Relaxed structures: Pnma SrCaSi(001) on C2/m As2Te3(100)

2 cells of SrCaSi(001) on 2 of As2Te3(100), with [100] along [010]; the film is strained by +2.0% and −0.3% in the plane and −0.5% along its normal. The learned potential PET-MAD placed the film on the substrate, for up to three pairs of terminations. DFT then relaxed up to 6 Å on each side of the interface, with the rest of the substrate held and the rest of the film rigid, and the same atoms of each slab alone.

The interface (32 As, 20 Ca, 20 Si, 20 Sr and 48 Te atoms), relaxed in r2SCAN+rVV10:
140
Lattice="8.0433 0 0 0 10.0225 0 0 0 64" pbc="T T F"
Te 2.009 5.13 6.574
Te 6.031 5.13 6.574
As -0.001 6.503 7.773
As 4.021 6.503 7.773
Te 4.013 1.828 7.987
Te 8.034 1.828 7.987
As 2.002 3.485 9.113
As 6.023 3.485 9.113
Te 2.004 8.779 9.421
Te 6.026 8.779 9.421
Te 4.019 5.363 10.137
Te 8.041 5.363 10.137
As 4.012 0.605 10.449
As 8.034 0.605 10.449
Te 2.004 2.265 11.568
Te 6.026 2.265 11.568
As 2.011 7.554 11.744
As 6.032 7.554 11.744
Te 0 8.959 12.951
Te 4.022 8.959 12.951
Te 0 4.615 13.942
Te 4.022 4.615 13.942
As 2.011 6.02 15.149
As 6.032 6.02 15.149
Te 2.011 1.298 15.325
Te 6.032 1.298 15.325
As 0 2.949 16.434
As 4.022 2.949 16.434
Te 0 8.182 16.704
Te 4.022 8.182 16.704
Te 2.011 4.8 17.492
Te 6.032 4.8 17.492
As 2.011 0.011 17.762
As 6.032 0.011 17.762
Te 0 1.662 18.871
Te 4.022 1.662 18.871
As 0 6.962 19.046
As 4.022 6.962 19.046
Te 2.011 8.367 20.253
Te 6.032 8.367 20.253
Te 2.011 4.023 21.245
Te 6.032 4.023 21.245
As 0 5.428 22.452
As 4.022 5.428 22.452
Te 0 0.706 22.628
Te 4.022 0.706 22.628
As 2.011 2.357 23.737
As 6.032 2.357 23.737
Te 2.011 7.59 24.007
Te 6.032 7.59 24.007
Te 0 4.208 24.794
Te 4.022 4.208 24.794
As 0 9.442 25.064
As 4.022 9.442 25.064
Te 2.011 1.07 26.173
Te 6.032 1.07 26.173
As 2.011 6.37 26.349
As 6.032 6.37 26.349
Te 0 7.775 27.556
Te 4.022 7.775 27.556
Te 0 3.431 28.548
Te 4.022 3.431 28.548
As 6.031 5.052 29.109
Te 2.037 0.119 29.815
As 2.054 5.047 29.833
Te 6.038 0.158 29.907
As 8.042 1.853 30.806
As 4.134 1.975 31.004
Te 4.069 6.944 31.034
Te 0.035 6.928 31.215
Te 2.001 3.56 32.02
As 2.037 8.768 32.076
Te 6.069 3.543 32.319
As 6.101 9.109 32.381
As 4.184 5.39 33.123
Te 0.07 0.509 33.473
As 0.335 5.727 33.508
Te 4.051 0.405 33.586
Te 5.974 6.555 34.66
Te 1.812 7.452 35.12
Sr 7.139 3.553 35.772
Sr 7.027 9.063 36.243
Ca 3.787 1.251 36.826
Ca 4.008 6.213 37.039
Si 0.894 1.319 37.155
Si 0.865 6.277 37.175
Ca 1.711 3.757 38.477
Ca 1.709 8.851 38.508
Si 4.758 3.742 38.606
Si 4.731 8.82 38.654
Sr 6.894 1.352 39.422
Sr 6.888 6.318 39.422
Sr 2.975 1.302 40.617
Sr 2.943 6.332 40.648
Si 0.675 3.813 41.355
Si 0.675 8.824 41.355
Ca 5.65 3.823 41.602
Ca 5.65 8.834 41.602
Ca 8.036 1.307 42.971
Ca 8.036 6.318 42.971
Si 4.966 1.319 43.221
Si 4.966 6.33 43.221
Sr 2.658 3.811 43.916
Sr 2.658 8.822 43.916
Sr 6.682 3.805 45.185
Sr 6.682 8.816 45.185
Si 0.947 1.313 45.88
Si 0.947 6.324 45.88
Ca 4.014 1.307 46.13
Ca 4.014 6.318 46.13
Ca 1.627 3.822 47.502
Ca 1.627 8.834 47.502
Si 4.698 3.811 47.749
Si 4.698 8.823 47.749
Sr 7.001 1.317 48.445
Sr 7.001 6.328 48.445
Sr 2.982 1.319 49.713
Sr 2.982 6.331 49.713
Si 0.675 3.813 50.41
Si 0.675 8.824 50.41
Ca 5.65 3.823 50.657
Ca 5.65 8.834 50.657
Ca 8.036 1.307 52.026
Ca 8.036 6.318 52.026
Si 4.966 1.319 52.276
Si 4.966 6.33 52.276
Sr 2.709 3.817 52.965
Sr 2.709 8.828 52.965
Sr 6.754 3.812 54.236
Sr 6.754 8.823 54.236
Si 0.894 1.309 55.039
Si 0.894 6.32 55.039
Ca 3.942 1.308 55.163
Ca 3.942 6.319 55.163
Ca 1.839 3.811 56.62
Si 4.783 3.815 56.607
Ca 1.839 8.822 56.62
Si 4.783 8.826 56.607
Sr 6.536 1.31 57.415
Sr 6.536 6.322 57.415

The strained slab of Pnma SrCaSi(001) alone (20 Ca, 20 Si and 20 Sr atoms), relaxed in r2SCAN+rVV10:
60
Lattice="8.0433 0 0 0 10.0225 0 0 0 34.56" pbc="T T F"
Sr 7.132 3.847 6.677
Sr 7.13 8.857 6.676
Si 0.839 1.337 7.487
Ca 3.786 1.338 7.478
Si 0.838 6.348 7.488
Ca 3.786 6.35 7.478
Ca 1.681 3.843 8.934
Ca 1.679 8.852 8.933
Si 4.733 3.845 9.049
Si 4.731 8.857 9.051
Sr 6.915 1.338 9.857
Sr 6.912 6.347 9.856
Sr 2.911 1.333 11.13
Sr 2.911 6.347 11.133
Si 0.658 3.835 11.824
Si 0.658 8.846 11.824
Ca 5.633 3.845 12.071
Ca 5.633 8.856 12.071
Ca 8.019 1.329 13.44
Ca 8.019 6.34 13.44
Si 4.949 1.341 13.69
Si 4.949 6.352 13.69
Sr 2.641 3.833 14.385
Sr 2.641 8.845 14.385
Sr 6.665 3.827 15.655
Sr 6.665 8.838 15.655
Si 0.93 1.335 16.349
Si 0.93 6.346 16.349
Ca 3.998 1.329 16.599
Ca 3.998 6.34 16.599
Ca 1.61 3.845 17.971
Ca 1.61 8.856 17.971
Si 4.681 3.833 18.218
Si 4.681 8.845 18.218
Sr 6.984 1.339 18.914
Sr 6.984 6.35 18.914
Sr 2.965 1.341 20.183
Sr 2.965 6.353 20.183
Si 0.658 3.835 20.879
Si 0.658 8.846 20.879
Ca 5.633 3.845 21.126
Ca 5.633 8.856 21.126
Ca 8.019 1.329 22.495
Ca 8.019 6.34 22.495
Si 4.949 1.341 22.745
Si 4.949 6.352 22.745
Sr 2.693 3.839 23.435
Sr 2.693 8.85 23.435
Sr 6.737 3.834 24.705
Sr 6.737 8.845 24.705
Si 0.877 1.331 25.508
Si 0.877 6.342 25.508
Ca 3.925 1.33 25.633
Ca 3.925 6.341 25.633
Ca 1.822 3.833 27.089
Si 4.766 3.837 27.076
Ca 1.822 8.845 27.089
Si 4.766 8.848 27.076
Sr 6.519 1.332 27.884
Sr 6.519 6.343 27.884
